Relaxed structures from a DFT study of interstitial H near the interface of amorphous Al2O3 on amorphous SiO2

They can include metastable forms and reference structures, such as a clean host or a free molecule. Learned potentials proposed many of the starting structures, and made any amorphous part.

A periodic cell (Al52HO148Si35, charge +1), relaxed in r2SCAN:
236
Lattice="11 0 0 0 11 0 0 0 24.3453" pbc="T T T"
Al 5.441 1.029 0.103
O 0.894 2.052 0.149
Al 2.5 2.728 0.118
O 3.852 8.978 0.249
O 2.928 6.041 0.334
Si 7.003 7.503 0.272
O 4.173 2.233 0.395
Si 8.784 5.26 0.393
Al 5.912 4.874 0.604
O 2.249 10.795 0.709
Al 10.461 2.933 0.776
Al 0.483 0.453 0.931
O 7.569 4.402 1.108
O 9.71 1.393 1.216
O 5.949 6.593 1.175
Al 9.795 7.812 1.216
O 8.032 8.372 1.226
O 1.748 8.227 1.537
O 9.437 6.107 1.638
Al 3.704 10.219 1.602
O 5.122 0.265 1.715
O 2.558 3.48 1.71
Al 2.307 6.555 1.879
O 5.363 4.149 2.082
Al 4.156 2.934 2.152
O 10.84 3.583 2.36
Al 8.54 1.27 2.555
O 10.46 8.55 2.605
O 0.489 10.911 2.631
O 1.131 5.588 2.752
Al 7.384 9.124 2.843
O 7.5 10.866 2.751
Al 10.268 5.208 2.944
Al 5.348 6.848 2.935
O 5.77 8.518 2.931
Al 1.182 9.265 2.909
O 7.097 2.306 2.996
Al 7.081 4.161 2.995
Al 1.483 3.738 3.115
O 3.579 6.597 3.188
O 3.006 9.937 3.178
Al 5.93 0.9 3.251
O 4.406 2.018 3.624
O 8.709 4.455 3.656
O 1.614 2.063 3.885
O 6.298 5.66 3.904
Al 0.276 0.96 4.036
O 9.543 1.405 3.999
O 8.35 8.389 4.086
O 2.724 4.15 4.345
O 10.188 6.271 4.323
Al 10.16 8.004 4.344
O 0.948 8.561 4.514
Al 3.838 10.324 4.683
O 5.536 10.854 4.655
Al 3.004 5.818 4.775
Al 3.112 2.397 4.964
Al 9.108 5.206 5.334
Al 9.346 2.36 5.483
O 10.842 3.252 5.456
O 0.218 10.925 5.508
O 2.958 0.575 5.586
O 3.534 8.835 5.607
O 4.38 5.739 5.804
Al 6.192 5.968 5.751
Al 7.859 8.23 5.806
O 8.332 3.676 6.042
O 7.974 6.404 5.981
Al 1.848 8.354 5.977
O 1.967 6.614 6.128
O 7.952 10.051 6.103
Al 6.486 0.052 6.216
O 6.077 7.755 6.154
O 9.812 8.356 6.183
O 6.546 1.705 6.54
Al 9.67 10.419 6.482
Al 1.589 0.173 6.615
O 3.485 3.015 6.643
O 10.271 5.479 6.717
O 9.433 1.22 6.797
Al 4.701 8.551 6.891
Al 10.962 3.929 7.042
O 6.073 4.626 7.01
Al 7.075 3.197 7.152
Al 4.314 4.576 7.257
O 5.571 10.028 7.252
O 1.675 9.529 7.357
Al 9.796 6.905 7.629
O 1.253 1.477 7.72
O 1.529 4.254 7.687
Al 1.824 5.963 7.859
O 10.125 10.468 8.214
Al 2.506 2.83 8.25
O 3.534 5.891 8.332
Al 10.491 1.315 8.365
O 10.105 3.114 8.386
O 0.44 6.98 8.46
O 8.74 8.123 8.52
O 3.978 8.764 8.523
O 8.693 5.698 8.751
O 4.235 3.607 8.944
O 7.33 3.305 8.95
Al 2.412 9.398 9.024
Al 5.699 9.624 8.997
Al 8.925 9.709 9.253
O 7.315 10.403 9.314
Al 8.957 4.049 9.357
Al 7.72 7.002 9.414
O 6.201 7.932 9.625
O 5.048 0.135 9.71
Al 5.798 3.651 9.834
O 1.907 2.746 9.937
O 2.417 10.877 9.964
Al 3.696 5.361 10.134
O 10.825 1.038 10.196
O 1.742 5.474 10.159
Al 0.659 6.896 10.243
O 1.874 8.227 10.313
O 5.59 5.297 10.387
Al 6.663 0.657 10.512
Al 1.576 1.256 10.817
O 8.287 1.248 10.917
O 9.78 4.167 10.896
O 9.496 9.88 10.867
O 5.903 2.41 11.105
O 7.757 6.747 11.147
O 3.984 6.888 11.125
Al 4.021 10.844 11.102
Si 9.637 0.43 11.225
Al 5.838 6.979 11.228
O 10.293 7.267 11.178
Al 1.498 3.971 11.268
Si 2.914 8.003 11.629
O 3.312 4.163 11.67
O 3.67 9.346 11.881
O 5.813 10.912 11.938
O 3.094 1.015 12.046
O 0.936 2.38 12.199
O 7.591 3.983 12.228
Si 9.035 7.085 12.152
Si 9.171 4.301 12.395
Si 6.436 2.961 12.598
O 0.9 4.975 12.596
O 10.167 0.644 12.739
O 1.984 7.397 12.784
O 5.99 7.768 12.796
O 9.252 5.764 13.055
O 8.561 8.255 13.156
Si 10.783 2.03 13.326
O 5.309 3.867 13.325
Si 3.705 4.032 13.266
O 9.731 3.22 13.426
Si 6.088 0.244 13.5
O 6.86 1.687 13.507
Si 1.653 5.99 13.562
Si 3.237 1.121 13.681
Si 7.062 8.408 13.807
O 3.103 2.702 14.001
O 3.088 5.324 14.028
O 6.869 10.01 14.146
O 4.645 0.514 14.178
O 2.116 0.203 14.386
O 0.721 6.383 14.8
O 0.181 1.775 14.867
O 7.017 7.693 15.263
Si 1.062 0.61 15.545
O 0.198 10.362 16.052
Si 0.029 6.472 16.229
O 9.843 5.388 16.464
O 10.404 7.946 16.471
O 1.88 1.197 16.796
Si 6.872 7.78 16.859
Si 10.716 9.342 17.206
O 1.163 6.195 17.341
O 5.43 7.184 17.3
O 7.087 9.358 17.317
O 8.174 1.139 17.608
O 7.837 6.681 17.56
O 1.726 3.624 17.719
Si 8.882 5.481 17.769
O 3.204 8.197 17.895
O 8.277 3.963 18.008
O 9.463 9.931 18.015
Si 1.936 2.086 18.114
Si 7.981 10.528 18.056
Si 1.879 5.126 18.289
O 3.438 5.572 18.331
Si 4.224 7.006 18.32
O 0.79 9.12 18.379
Si 8.106 2.459 18.612
O 3.376 1.898 18.842
O 9.776 6.039 19.021
Si 2.252 8.938 18.955
O 0.848 1.501 19.204
O 6.654 2.259 19.334
O 2.853 10.373 19.319
O 7.344 10.691 19.55
O 1.115 5.098 19.743
O 9.201 2.308 19.846
Si 3.459 0.709 19.941
O 4.674 7.208 19.886
Si 6.476 0.895 20.207
Si 10.671 5.629 20.294
O 2.257 8.021 20.303
O 4.954 0.446 20.357
Si 0.927 1.346 20.822
O 9.683 4.599 21.073
Si 3.6 7.524 21.065
O 2.498 1.147 21.213
Si 9.734 3.021 21.208
O 0.021 0.204 21.5
O 0.336 2.719 21.458
O 0.043 6.641 21.473
O 6.905 1.192 21.708
O 3.313 6.204 21.972
O 4.224 8.7 21.975
O 10.05 8.909 22.032
H 1.875 3.895 22.394
O 8.938 2.52 22.519
Si 0.054 7.763 22.603
Si 10.224 10.374 22.639
Si 7.917 1.33 22.922
O 1.55 8.311 22.892
O 8.794 10.981 23.041
O 2.519 3.963 23.125
Si 3.484 5.396 23.337
Si 4.867 9.261 23.319
O 5.075 10.828 23.292
O 4.973 4.828 23.53
O 6.25 8.446 23.596
O 7.886 6.336 23.869
O 10.458 7.359 24.05
O 0.054 10.232 24.065
O 7.051 1.633 24.249
O 9.883 4.272 24.18
Al 1.944 9.146 24.33

A periodic cell (Al52HO148Si35, net moment 1 μB), relaxed in r2SCAN:
236
Lattice="11 0 0 0 11 0 0 0 24.3453" pbc="T T T"
Al 2.427 8.354 0.06
Al 5.343 1 0.154
Al 2.509 2.933 0.167
O 2.978 6.344 0.184
Si 7.134 7.4 0.241
O 1.076 1.949 0.404
Si 8.915 5.139 0.422
O 4.23 8.679 0.366
O 4.064 2.163 0.555
Al 6.023 4.79 0.578
H 0.881 5.529 0.555
O 2.415 10.244 0.62
Al 0.933 0.195 0.762
Al 10.534 2.797 0.859
O 9.439 1.543 1.182
O 7.672 4.332 1.151
O 6.074 6.521 1.162
Al 9.848 7.75 1.238
O 8.09 8.292 1.252
Al 3.877 9.96 1.636
O 5.146 0.176 1.749
O 9.572 6.021 1.657
O 1.858 7.922 1.692
O 2.64 3.771 1.785
Al 2.366 6.213 1.914
O 5.452 4.099 2.076
Al 4.163 2.974 2.22
O 10.944 3.566 2.396
O 0.641 10.828 2.501
Al 8.51 1.258 2.572
O 10.514 8.521 2.604
Al 7.397 9.085 2.827
O 7.498 10.828 2.783
Al 5.423 6.758 2.895
O 5.78 8.457 2.922
Al 1.272 9.141 2.866
Al 7.14 4.1 3.007
Al 10.328 5.141 3.031
O 7.091 2.262 3.115
O 1.23 5.528 3.118
O 3.691 6.393 3.15
O 3.077 9.819 3.19
Al 5.928 0.853 3.268
Al 1.515 3.662 3.25
O 4.426 1.976 3.64
O 8.769 4.36 3.702
Al 0.332 0.832 3.916
O 1.662 1.964 3.894
O 6.375 5.613 3.918
O 9.62 1.349 3.958
O 8.368 8.389 4.092
O 10.125 6.28 4.335
Al 10.183 8.004 4.339
O 2.812 4.017 4.441
O 0.972 8.534 4.516
Al 2.983 5.735 4.741
Al 3.865 10.245 4.697
O 5.546 10.808 4.679
Al 3.176 2.302 5.006
Al 9.423 2.38 5.391
O 10.89 3.333 5.391
Al 9.107 5.194 5.36
O 0.247 10.875 5.455
O 2.996 0.503 5.605
O 3.545 8.775 5.637
Al 6.193 5.94 5.746
O 4.376 5.703 5.794
Al 7.87 8.213 5.806
O 7.979 6.388 6.02
Al 1.854 8.305 5.979
O 8.38 3.64 6.067
O 1.968 6.565 6.124
O 7.964 10.038 6.118
Al 6.49 0.022 6.23
O 6.083 7.728 6.154
O 9.829 8.348 6.185
Al 9.687 10.425 6.439
Al 1.591 0.132 6.591
O 6.543 1.665 6.6
O 9.505 1.238 6.721
O 3.534 2.932 6.699
O 10.286 5.477 6.731
Al 4.711 8.502 6.915
Al 10.987 3.93 7.016
O 6.084 4.588 7.002
Al 7.102 3.165 7.147
Al 4.321 4.548 7.248
O 5.58 9.987 7.261
O 1.671 9.498 7.359
Al 9.808 6.914 7.617
O 1.266 1.445 7.699
O 1.557 4.227 7.675
Al 1.838 5.942 7.849
O 10.107 10.484 8.184
Al 10.505 1.313 8.328
Al 2.518 2.795 8.252
O 3.55 5.889 8.322
O 10.133 3.111 8.366
O 0.456 6.969 8.455
O 8.745 8.122 8.514
O 3.981 8.753 8.545
O 8.707 5.697 8.753
O 7.355 3.297 8.95
O 4.242 3.631 8.978
Al 2.409 9.383 9.023
Al 5.69 9.618 9.005
Al 8.915 9.716 9.223
Al 8.98 4.046 9.335
O 7.305 10.405 9.316
Al 7.729 6.998 9.408
O 6.209 7.927 9.624
O 5.036 0.133 9.714
Al 5.827 3.657 9.827
O 1.919 2.722 9.938
O 2.409 10.859 9.975
Al 3.717 5.336 10.117
O 1.752 5.452 10.147
O 10.82 1.037 10.175
Al 0.672 6.876 10.233
O 1.883 8.209 10.313
O 5.618 5.299 10.388
Al 6.653 0.66 10.509
Al 1.564 1.239 10.821
O 9.5 9.874 10.834
O 8.279 1.239 10.92
O 9.782 4.155 10.884
O 5.902 2.417 11.103
O 7.771 6.75 11.141
O 3.994 6.865 11.125
Al 4.012 10.834 11.111
Si 9.635 0.422 11.201
Al 5.851 6.977 11.226
O 10.313 7.256 11.173
Al 1.508 3.96 11.264
Si 2.925 7.982 11.623
O 3.312 4.155 11.678
O 3.687 9.323 11.874
O 5.801 10.926 11.939
O 3.07 0.98 12.075
Si 9.051 7.08 12.142
O 0.931 2.371 12.196
O 7.586 3.992 12.221
Si 9.17 4.295 12.381
Si 6.427 2.976 12.595
O 0.894 4.968 12.585
O 10.172 0.624 12.714
O 1.99 7.387 12.779
O 6.014 7.779 12.789
O 9.256 5.756 13.043
O 8.588 8.26 13.139
Si 10.772 2.011 13.315
O 5.304 3.885 13.326
Si 3.696 4.035 13.274
O 9.719 3.202 13.405
Si 6.091 0.256 13.498
O 6.85 1.704 13.507
Si 1.628 5.989 13.562
Si 3.235 1.111 13.708
Si 7.091 8.425 13.792
O 3.11 2.698 14.005
O 3.058 5.315 14.04
O 6.901 10.03 14.118
O 4.651 0.506 14.188
O 2.129 0.22 14.463
O 0.665 6.411 14.767
O 0.145 1.75 14.856
O 7.056 7.734 15.254
Si 1.056 0.649 15.601
Si 10.975 6.537 16.204
O 0.241 10.39 16.153
O 10.333 8.009 16.433
O 9.797 5.447 16.451
O 1.823 1.334 16.822
Si 6.869 7.854 16.846
O 5.393 7.309 17.227
O 1.138 6.311 17.293
O 7.089 9.431 17.299
Si 10.684 9.352 17.26
O 8.155 1.201 17.613
O 7.792 6.74 17.573
O 1.734 3.774 17.664
Si 8.839 5.534 17.766
O 3.211 8.363 17.926
O 8.194 4.028 17.973
Si 1.876 2.248 18.129
O 9.442 9.988 18.054
Si 7.961 10.599 18.076
Si 1.865 5.265 18.262
O 3.419 5.725 18.291
Si 4.222 7.145 18.292
O 0.712 8.992 18.439
Si 8.01 2.531 18.603
O 3.306 2.013 18.856
O 9.751 6.08 18.999
Si 2.2 9.008 19.002
O 0.749 1.768 19.216
O 6.523 2.294 19.243
O 2.601 10.526 19.285
O 7.279 10.769 19.55
O 1.114 5.236 19.71
O 4.74 7.303 19.839
Si 3.327 0.8 19.932
O 9.053 2.435 19.867
O 4.828 0.408 20.235
Si 6.334 0.952 20.158
Si 10.673 5.743 20.287
O 2.341 8.11 20.348
Si 0.799 1.424 20.817
O 9.724 4.711 21.085
Si 3.682 7.528 21.056
O 2.385 1.254 21.199
Si 9.573 3.142 21.245
O 10.971 0.122 21.271
O 10.998 6.839 21.395
O 0.067 2.619 21.617
O 6.639 1.323 21.67
O 3.416 6.181 21.897
O 4.303 8.632 22.059
O 9.943 8.99 22.133
O 8.546 2.853 22.457
Si 10.128 10.532 22.541
Si 0.024 7.878 22.617
O 8.696 0.244 22.755
Si 7.714 1.517 22.841
O 1.541 8.328 22.945
O 2.519 4.072 23.253
Si 3.487 5.352 23.28
Si 5.071 9.146 23.352
O 5.134 10.719 23.385
O 6.487 8.355 23.494
O 5.01 4.868 23.571
O 8.019 6.212 23.885
O 10.883 10.544 23.95
O 10.475 7.364 24.052
O 6.866 1.741 24.197
O 10.026 4.161 24.22

A periodic cell (Al52HO148Si35, charge -1), relaxed in r2SCAN:
236
Lattice="11 0 0 0 11 0 0 0 24.3453" pbc="T T T"
Al 2.433 8.221 0.097
Al 5.281 1.041 0.209
Al 2.542 2.99 0.245
O 2.909 6.346 0.163
Si 7.104 7.416 0.207
O 4.216 8.675 0.346
Si 8.841 5.15 0.409
O 1.106 1.993 0.457
Al 5.95 4.781 0.606
O 2.389 10.234 0.646
O 4.054 2.22 0.721
Al 0.948 0.228 0.763
Al 10.572 2.857 0.901
O 7.607 4.302 1.102
O 6.057 6.532 1.137
O 9.467 1.6 1.197
Al 9.811 7.736 1.231
O 8.058 8.323 1.214
H 0.646 5.787 1.482
Al 3.852 9.943 1.624
O 5.176 0.097 1.729
O 9.361 6.059 1.677
O 2.585 3.934 1.791
O 1.929 7.912 1.764
Al 2.21 6.09 1.94
O 5.445 4.135 2.146
Al 4.073 3.157 2.51
O 0.013 3.597 2.454
O 0.644 10.858 2.51
Al 8.531 1.272 2.568
O 10.522 8.541 2.559
Al 7.388 9.088 2.795
Al 1.295 9.162 2.839
O 7.532 10.829 2.754
Al 10.453 5.245 2.898
Al 5.409 6.746 2.864
O 5.785 8.441 2.939
Al 7.171 4.101 2.984
O 7.11 2.257 3.11
O 3.699 6.361 3.083
Al 5.955 0.817 3.224
O 3.083 9.854 3.199
Al 1.54 3.634 3.369
O 4.476 1.826 3.637
O 1.434 5.423 3.633
O 8.813 4.348 3.662
Al 0.349 0.835 3.934
O 6.405 5.636 3.914
O 9.638 1.34 3.963
O 1.707 1.952 3.977
O 8.378 8.436 4.077
O 3.228 3.849 4.193
O 10.124 6.326 4.235
Al 10.19 8.044 4.297
O 0.967 8.57 4.499
Al 2.987 5.653 4.627
Al 3.92 10.228 4.676
O 5.611 10.762 4.67
Al 3.293 2.199 5.012
Al 9.12 5.22 5.258
Al 9.447 2.388 5.376
O 10.957 3.266 5.418
O 0.267 10.885 5.474
O 3.569 8.767 5.618
O 3.064 0.46 5.65
Al 6.19 5.939 5.715
O 4.352 5.677 5.761
Al 7.874 8.216 5.778
Al 1.879 8.294 5.936
O 8.407 3.653 6.045
O 8.001 6.396 5.988
O 1.995 6.579 6.142
O 7.976 10.031 6.144
Al 6.506 0.021 6.223
O 6.093 7.712 6.173
O 9.838 8.35 6.167
Al 9.701 10.424 6.431
Al 1.622 0.118 6.595
O 6.531 1.667 6.607
O 9.495 1.238 6.717
O 3.501 2.952 6.673
O 10.299 5.486 6.65
Al 4.717 8.5 6.902
Al 10.982 3.946 7.001
O 6.086 4.592 6.984
Al 7.118 3.173 7.114
Al 4.319 4.555 7.218
O 1.688 9.478 7.347
O 5.587 9.984 7.256
Al 9.81 6.91 7.556
O 1.285 1.427 7.71
O 1.545 4.238 7.687
Al 1.847 5.957 7.807
Al 2.506 2.801 8.239
O 10.12 10.483 8.177
Al 10.511 1.313 8.303
O 3.549 5.875 8.326
O 10.142 3.114 8.357
O 0.442 6.935 8.448
O 8.764 8.112 8.503
O 3.996 8.741 8.545
O 8.716 5.686 8.72
O 7.36 3.293 8.929
O 4.241 3.613 8.959
Al 2.416 9.364 9.005
Al 5.697 9.604 8.991
Al 8.924 9.707 9.201
Al 8.982 4.042 9.314
O 7.31 10.39 9.314
Al 7.748 6.989 9.385
O 6.224 7.911 9.615
O 5.037 0.115 9.709
Al 5.827 3.641 9.799
O 1.925 2.716 9.936
O 2.408 10.837 9.973
Al 3.714 5.321 10.105
O 10.817 1.035 10.164
O 1.758 5.441 10.182
Al 0.67 6.856 10.213
O 1.886 8.188 10.299
O 5.618 5.277 10.381
Al 6.652 0.644 10.499
Al 1.563 1.226 10.8
O 9.506 9.861 10.818
O 8.276 1.223 10.922
O 9.771 4.15 10.872
O 5.904 2.406 11.087
O 7.787 6.731 11.122
O 4.003 6.851 11.115
Al 4.006 10.812 11.1
Si 9.636 0.409 11.186
Al 5.86 6.957 11.203
O 10.33 7.242 11.184
Al 1.516 3.946 11.269
Si 2.925 7.961 11.61
O 3.319 4.134 11.681
O 3.679 9.304 11.874
O 5.798 10.909 11.93
O 3.074 0.964 12.068
Si 9.057 7.062 12.133
O 0.934 2.351 12.187
O 7.58 3.983 12.22
Si 9.164 4.28 12.368
Si 6.425 2.961 12.58
O 0.898 4.929 12.612
O 10.175 0.604 12.702
O 1.997 7.36 12.771
O 6.022 7.756 12.772
O 9.256 5.739 13.039
O 8.59 8.239 13.136
Si 10.771 1.994 13.298
O 5.306 3.863 13.328
Si 3.699 4.018 13.275
O 9.711 3.178 13.386
Si 6.09 0.24 13.486
O 6.848 1.689 13.494
Si 1.634 5.97 13.565
Si 3.236 1.095 13.7
Si 7.09 8.408 13.781
O 3.112 2.68 14.005
O 3.067 5.3 14.045
O 6.903 10.014 14.103
O 4.652 0.487 14.183
O 2.129 0.208 14.461
O 0.142 1.742 14.842
O 0.675 6.406 14.772
O 7.039 7.728 15.249
Si 1.057 0.651 15.595
Si 10.976 6.542 16.204
O 0.24 10.399 16.158
O 10.335 8.017 16.42
O 9.795 5.456 16.451
O 1.825 1.353 16.805
Si 6.857 7.857 16.843
O 5.384 7.31 17.233
O 1.13 6.325 17.302
O 7.079 9.437 17.287
Si 10.678 9.357 17.259
O 8.156 1.207 17.611
O 7.788 6.747 17.565
O 1.724 3.79 17.654
Si 8.836 5.541 17.767
O 3.196 8.359 17.918
O 8.188 4.035 17.963
O 9.428 9.986 18.043
Si 1.867 2.263 18.118
Si 7.95 10.605 18.072
Si 1.851 5.274 18.272
O 3.408 5.728 18.298
Si 4.211 7.149 18.301
O 0.702 8.997 18.438
Si 8.003 2.539 18.605
O 3.294 2.027 18.847
O 9.741 6.088 19.001
Si 2.192 9.014 18.999
O 0.732 1.784 19.191
O 6.51 2.299 19.226
O 2.602 10.536 19.246
O 7.26 10.775 19.539
O 1.092 5.235 19.712
O 4.724 7.316 19.842
Si 3.311 0.807 19.92
O 9.036 2.452 19.871
O 4.814 0.423 20.223
Si 6.322 0.963 20.154
Si 10.655 5.754 20.302
O 2.331 8.127 20.346
Si 0.775 1.446 20.799
O 9.69 4.727 21.088
Si 3.67 7.546 21.07
O 10.909 0.165 21.226
O 2.357 1.248 21.175
Si 9.557 3.155 21.259
O 10.987 6.857 21.393
O 0.068 2.657 21.592
O 6.636 1.342 21.656
O 3.401 6.192 21.892
O 4.296 8.672 22.037
O 9.967 9.02 22.12
O 8.546 2.841 22.471
Si 10.116 10.563 22.53
Si 0.018 7.89 22.634
O 8.661 0.232 22.757
Si 7.689 1.514 22.857
O 1.535 8.319 22.976
O 2.52 4.048 23.251
Si 3.443 5.36 23.287
Si 5.037 9.195 23.35
O 5.06 10.774 23.392
O 6.459 8.401 23.477
O 4.97 4.879 23.578
O 7.972 6.221 23.837
O 10.902 10.638 23.91
O 10.42 7.38 24.038
O 6.827 1.734 24.196
O 10.003 4.199 24.27

A periodic cell (Al52HO148Si35, charge +1), relaxed in r2SCAN:
236
Lattice="11 0 0 0 11 0 0 0 24.3453" pbc="T T T"
Al 1.9 9.254 0.013
Al 5.424 1.016 0.115
Al 2.53 2.818 0.061
O 2.724 6.237 0.088
O 0.946 2.068 0.233
Si 6.99 7.503 0.287
O 3.827 8.964 0.268
O 4.185 2.23 0.444
Si 8.765 5.228 0.388
Al 5.914 4.886 0.632
Al 10.49 2.927 0.795
O 2.305 10.835 0.8
Al 0.55 0.493 1.006
O 7.556 4.384 1.125
O 5.94 6.606 1.205
Al 9.769 7.78 1.248
O 8.023 8.36 1.249
O 9.751 1.392 1.274
O 1.736 8.249 1.542
O 9.416 6.073 1.641
Al 3.741 10.192 1.644
O 5.157 0.235 1.731
O 2.607 3.617 1.677
Al 2.283 6.586 1.879
Al 4.156 2.949 2.146
O 5.367 4.168 2.116
O 10.85 3.598 2.376
Al 8.557 1.26 2.585
O 10.461 8.533 2.615
O 1.115 5.62 2.723
O 0.489 10.907 2.687
O 7.516 10.859 2.779
Al 7.381 9.122 2.867
Al 1.186 9.271 2.94
O 7.103 2.298 2.997
Al 7.082 4.151 3.007
Al 10.256 5.202 2.95
Al 5.362 6.848 2.956
O 5.762 8.523 2.961
Al 1.509 3.76 3.073
O 3.582 6.575 3.145
O 3.02 9.901 3.209
Al 5.935 0.902 3.259
O 4.409 2.028 3.619
O 8.709 4.443 3.677
O 1.642 2.071 3.818
O 6.318 5.668 3.923
O 9.534 1.392 4.039
Al 0.284 1.001 4.077
O 8.348 8.367 4.099
O 10.188 6.26 4.331
O 2.696 4.165 4.352
Al 10.162 7.994 4.356
O 0.949 8.549 4.532
Al 3.844 10.318 4.705
O 5.537 10.859 4.667
Al 3.005 5.821 4.777
Al 3.107 2.4 4.948
Al 9.101 5.198 5.343
Al 9.344 2.313 5.538
O 10.892 3.11 5.513
O 0.218 10.93 5.532
O 2.944 0.577 5.578
O 3.541 8.825 5.625
O 4.387 5.733 5.793
Al 6.198 5.965 5.763
Al 7.867 8.221 5.825
O 7.987 6.396 6.015
Al 1.853 8.348 5.995
O 8.363 3.664 6.067
O 1.974 6.605 6.13
O 7.96 10.036 6.114
Al 6.499 0.045 6.221
O 6.085 7.747 6.169
O 9.821 8.341 6.189
O 6.568 1.702 6.526
Al 9.68 10.394 6.508
Al 1.593 0.168 6.63
O 3.487 3.006 6.63
O 10.294 5.436 6.702
O 9.408 1.182 6.855
Al 4.71 8.544 6.907
O 6.077 4.614 7.004
Al 10.979 3.885 7.054
Al 7.084 3.189 7.159
Al 4.316 4.559 7.249
O 5.578 10.026 7.258
O 1.686 9.524 7.368
Al 9.802 6.867 7.621
O 1.266 1.458 7.749
O 1.542 4.234 7.695
Al 1.83 5.943 7.859
O 10.153 10.431 8.237
Al 2.519 2.813 8.261
O 3.543 5.874 8.326
Al 10.501 1.288 8.393
O 10.117 3.09 8.405
O 0.444 6.959 8.448
O 8.753 8.101 8.516
O 3.987 8.762 8.536
O 8.706 5.671 8.739
O 4.24 3.579 8.933
O 7.332 3.293 8.955
Al 2.421 9.4 9.035
Al 5.711 9.616 9.003
Al 8.941 9.681 9.27
O 7.329 10.381 9.328
Al 8.964 4.027 9.364
Al 7.728 6.978 9.397
O 6.209 7.909 9.596
O 5.062 0.129 9.715
Al 5.796 3.634 9.835
O 1.915 2.739 9.95
O 2.432 10.879 9.974
Al 3.693 5.354 10.135
O 10.836 1.021 10.217
O 1.747 5.465 10.152
Al 0.665 6.887 10.232
O 1.874 8.222 10.308
O 5.583 5.282 10.376
Al 6.674 0.646 10.519
Al 1.586 1.25 10.836
O 8.296 1.238 10.921
O 9.786 4.154 10.9
O 9.503 9.868 10.884
O 5.905 2.403 11.113
O 7.757 6.719 11.128
O 3.983 6.883 11.111
Al 4.031 10.842 11.112
Si 9.643 0.417 11.241
Al 5.838 6.968 11.199
O 10.29 7.252 11.151
Al 1.498 3.965 11.272
Si 2.916 7.998 11.625
O 3.312 4.165 11.675
O 3.672 9.34 11.876
O 5.816 10.912 11.945
O 3.1 1.007 12.064
Si 9.035 7.072 12.13
O 0.94 2.375 12.213
O 7.595 3.978 12.228
Si 9.175 4.295 12.398
Si 6.436 2.963 12.603
O 0.893 4.976 12.589
O 5.988 7.791 12.741
O 10.167 0.639 12.755
O 1.982 7.394 12.776
O 9.253 5.763 13.047
O 8.564 8.258 13.112
Si 10.785 2.026 13.339
O 5.311 3.878 13.324
Si 3.705 4.042 13.272
O 9.733 3.217 13.433
Si 6.098 0.243 13.506
O 6.865 1.689 13.511
Si 1.637 5.994 13.56
Si 3.251 1.127 13.699
Si 7.065 8.405 13.76
O 3.116 2.709 14.009
O 3.071 5.327 14.032
O 6.881 10 14.133
O 4.66 0.515 14.19
O 2.139 0.224 14.429
O 0.679 6.401 14.776
O 0.18 1.774 14.88
O 7.013 7.63 15.182
Si 1.073 0.629 15.576
O 0.241 10.353 16.061
Si 10.992 6.494 16.211
O 9.813 5.399 16.45
O 10.369 7.966 16.474
O 1.844 1.24 16.842
Si 6.86 7.784 16.771
O 7.121 9.371 17.136
O 5.385 7.287 17.219
Si 10.709 9.357 17.213
O 1.152 6.242 17.299
O 7.778 6.677 17.521
O 8.088 1.171 17.554
O 1.807 3.698 17.695
Si 8.834 5.487 17.746
O 3.204 8.352 17.93
Si 7.943 10.54 17.938
O 8.193 3.979 17.992
O 9.448 9.999 17.968
Si 1.97 2.166 18.132
Si 1.891 5.205 18.262
O 3.431 5.702 18.308
Si 4.217 7.132 18.284
O 0.75 9.127 18.419
Si 8.06 2.464 18.595
O 3.424 1.924 18.814
O 9.738 6.062 18.983
Si 2.219 9.023 19.014
O 0.882 1.683 19.265
O 2.74 10.473 19.441
O 7.222 10.594 19.388
O 6.685 2.208 19.451
O 9.224 2.329 19.75
O 1.111 5.178 19.702
O 4.715 7.306 19.84
Si 3.454 0.803 19.984
Si 6.481 0.773 20.203
Si 10.662 5.674 20.249
O 2.269 8.06 20.332
O 4.932 0.461 20.407
Si 0.96 1.428 20.871
O 9.713 4.626 21.02
Si 3.637 7.532 21.03
O 2.548 1.364 21.239
Si 9.614 3.052 21.155
O 0.319 0.054 21.448
O 10.969 6.733 21.417
O 0.093 2.561 21.616
O 7.055 0.72 21.688
O 3.363 6.178 21.875
O 4.216 8.677 22.006
O 10.059 8.985 22.147
O 8.522 2.752 22.309
Si 10.995 7.749 22.634
Si 10.411 10.462 22.639
Si 7.921 1.357 22.857
O 9.162 0.343 23.082
O 2.544 3.949 23.122
O 1.545 8.142 23.052
Si 3.443 5.253 23.177
Si 4.846 9.262 23.341
O 4.99 10.834 23.309
O 4.955 4.934 23.592
O 6.249 8.481 23.635
O 7.848 6.314 23.886
H 2.233 6.949 23.89
O 10.38 7.314 24.059
O 0.231 10.244 24.08
O 7.035 1.581 24.183
O 9.837 4.211 24.173
